Relaxed structures from a DFT study of CH2NCH2 adsorbed on Cu(111)

They can include metastable forms and reference structures, such as a clean host or a free molecule. Learned potentials proposed many of the starting structures, and made any amorphous part.

A slab (C2Cu64H4N), relaxed in rev-vdW-DF2 with the first 32 atoms held:
71
Lattice="10.2041 0 0 -5.102 8.837 0 0 0 22.5" pbc="T T F"
Cu 1.276 0.736 6
Cu 3.826 0.736 6
Cu 6.378 0.736 6
Cu 8.929 0.736 6
Cu 0 2.946 6
Cu 2.551 2.946 6
Cu 5.102 2.946 6
Cu 7.653 2.946 6
Cu -1.276 5.155 6
Cu 1.275 5.155 6
Cu 3.826 5.155 6
Cu 6.378 5.155 6
Cu -2.551 7.364 6
Cu 0 7.364 6
Cu 2.551 7.364 6
Cu 5.102 7.364 6
Cu 0 0 8.083
Cu 2.551 0 8.083
Cu 5.102 0 8.083
Cu 7.653 0 8.083
Cu -1.276 2.209 8.083
Cu 1.275 2.209 8.083
Cu 3.826 2.209 8.083
Cu 6.378 2.209 8.083
Cu -2.551 4.418 8.083
Cu 0 4.418 8.083
Cu 2.551 4.418 8.083
Cu 5.102 4.418 8.083
Cu -3.827 6.628 8.083
Cu -1.276 6.628 8.083
Cu 1.276 6.628 8.083
Cu 3.826 6.628 8.083
Cu -0.032 1.493 10.145
Cu 2.52 1.497 10.142
Cu 7.62 1.491 10.147
Cu -1.307 3.699 10.141
Cu -2.578 5.904 10.129
Cu -0.027 5.906 10.139
Cu 5.065 5.906 10.142
Cu -3.852 8.114 10.139
Cu -1.3 8.116 10.129
Cu 1.244 8.118 10.141
Cu 3.793 8.118 10.145
Cu 5.067 1.522 10.179
Cu 1.262 3.69 10.167
Cu 3.787 3.704 10.22
Cu 6.316 3.687 10.18
Cu 2.537 5.899 10.167
Cu 1.21 0.731 12.189
Cu 3.787 0.703 12.154
Cu 6.348 0.747 12.205
Cu 8.882 0.763 12.213
Cu -0.06 2.964 12.211
Cu 7.628 2.965 12.206
Cu -1.306 5.176 12.206
Cu 1.223 5.184 12.187
Cu 6.384 5.205 12.156
Cu -2.581 7.38 12.196
Cu -0.033 7.378 12.206
Cu 2.504 7.406 12.211
Cu 5.074 7.423 12.191
Cu 2.445 2.884 12.271
Cu 3.826 5.278 12.271
Cu 5.09 2.95 12.362
N 4.135 3.498 14.103
C 2.982 2.802 14.318
C 4.163 4.847 14.312
H 3.113 1.729 14.483
H 5.159 5.266 14.485
H 2.19 3.288 14.906
H 3.347 5.29 14.901

A slab (C2Cu64H4N), relaxed in rev-vdW-DF2 with the first 32 atoms held:
71
Lattice="10.2041 0 0 -5.102 8.837 0 0 0 22.5" pbc="T T F"
Cu 1.276 0.736 6
Cu 3.826 0.736 6
Cu 6.378 0.736 6
Cu 8.929 0.736 6
Cu 0 2.946 6
Cu 2.551 2.946 6
Cu 5.102 2.946 6
Cu 7.653 2.946 6
Cu -1.276 5.155 6
Cu 1.275 5.155 6
Cu 3.826 5.155 6
Cu 6.378 5.155 6
Cu -2.551 7.364 6
Cu 0 7.364 6
Cu 2.551 7.364 6
Cu 5.102 7.364 6
Cu 0 0 8.083
Cu 2.551 0 8.083
Cu 5.102 0 8.083
Cu 7.653 0 8.083
Cu -1.276 2.209 8.083
Cu 1.275 2.209 8.083
Cu 3.826 2.209 8.083
Cu 6.378 2.209 8.083
Cu -2.551 4.418 8.083
Cu 0 4.418 8.083
Cu 2.551 4.418 8.083
Cu 5.102 4.418 8.083
Cu -3.827 6.628 8.083
Cu -1.276 6.628 8.083
Cu 1.276 6.628 8.083
Cu 3.826 6.628 8.083
Cu 5.059 1.486 10.15
Cu 7.624 1.491 10.141
Cu -1.306 3.698 10.141
Cu 1.24 3.7 10.138
Cu 3.801 3.696 10.135
Cu 6.356 3.695 10.131
Cu -2.583 5.922 10.15
Cu -0.035 5.913 10.141
Cu 2.517 5.911 10.145
Cu 5.077 5.907 10.136
Cu 1.239 8.12 10.141
Cu 3.793 8.123 10.138
Cu -0.001 1.473 10.193
Cu 2.517 1.476 10.183
Cu -3.846 8.128 10.183
Cu -1.329 8.132 10.206
Cu 6.358 0.759 12.204
Cu 8.872 0.757 12.206
Cu -0.045 2.984 12.206
Cu 2.51 3.027 12.156
Cu 5.088 2.998 12.187
Cu 7.622 2.964 12.207
Cu 6.326 5.142 12.187
Cu -1.305 5.16 12.204
Cu 1.232 5.185 12.212
Cu 3.781 5.181 12.203
Cu -0.017 7.374 12.197
Cu 2.503 7.387 12.212
Cu 5.012 7.359 12.157
Cu 3.862 0.839 12.27
Cu -2.62 7.283 12.271
Cu 1.206 0.775 12.355
N 2.162 0.227 14.089
C 3.311 0.932 14.304
C -2.964 7.717 14.306
H 3.17 2.004 14.468
H -3.959 7.294 14.473
H 4.103 0.454 14.899
H -2.149 7.278 14.9

A slab (C2Cu64H4N), relaxed in rev-vdW-DF2 with the first 32 atoms held:
71
Lattice="10.2041 0 0 -5.102 8.837 0 0 0 22.5" pbc="T T F"
Cu 1.276 0.736 6
Cu 3.826 0.736 6
Cu 6.378 0.736 6
Cu 8.929 0.736 6
Cu 0 2.946 6
Cu 2.551 2.946 6
Cu 5.102 2.946 6
Cu 7.653 2.946 6
Cu -1.276 5.155 6
Cu 1.275 5.155 6
Cu 3.826 5.155 6
Cu 6.378 5.155 6
Cu -2.551 7.364 6
Cu 0 7.364 6
Cu 2.551 7.364 6
Cu 5.102 7.364 6
Cu 0 0 8.083
Cu 2.551 0 8.083
Cu 5.102 0 8.083
Cu 7.653 0 8.083
Cu -1.276 2.209 8.083
Cu 1.275 2.209 8.083
Cu 3.826 2.209 8.083
Cu 6.378 2.209 8.083
Cu -2.551 4.418 8.083
Cu 0 4.418 8.083
Cu 2.551 4.418 8.083
Cu 5.102 4.418 8.083
Cu -3.827 6.628 8.083
Cu -1.276 6.628 8.083
Cu 1.276 6.628 8.083
Cu 3.826 6.628 8.083
Cu -0.029 1.491 10.141
Cu -1.298 3.694 10.131
Cu 1.245 3.698 10.141
Cu 3.791 3.699 10.138
Cu 6.352 3.696 10.136
Cu -2.576 5.906 10.135
Cu -0.033 5.921 10.149
Cu 2.516 5.913 10.141
Cu 5.067 5.911 10.145
Cu -3.86 8.123 10.138
Cu 3.79 8.12 10.141
Cu 2.55 1.473 10.193
Cu 5.068 1.476 10.184
Cu 7.61 1.485 10.15
Cu -1.296 8.128 10.183
Cu 1.222 8.131 10.206
Cu 1.219 0.756 12.206
Cu 8.909 0.759 12.205
Cu -0.031 2.963 12.207
Cu 2.505 2.984 12.207
Cu 5.061 3.026 12.157
Cu 7.638 2.996 12.188
Cu -1.328 5.141 12.187
Cu 1.246 5.16 12.204
Cu 3.782 5.184 12.212
Cu 6.332 5.181 12.203
Cu -2.642 7.359 12.156
Cu 2.534 7.373 12.197
Cu 5.054 7.387 12.212
Cu 6.413 0.836 12.272
Cu -0.071 7.281 12.269
Cu 3.758 0.777 12.355
N 4.709 0.221 14.089
C 5.862 0.917 14.308
C -0.427 7.71 14.304
H 5.73 1.99 14.475
H -1.426 7.295 14.466
H 6.65 0.432 14.902
H 0.383 7.263 14.898
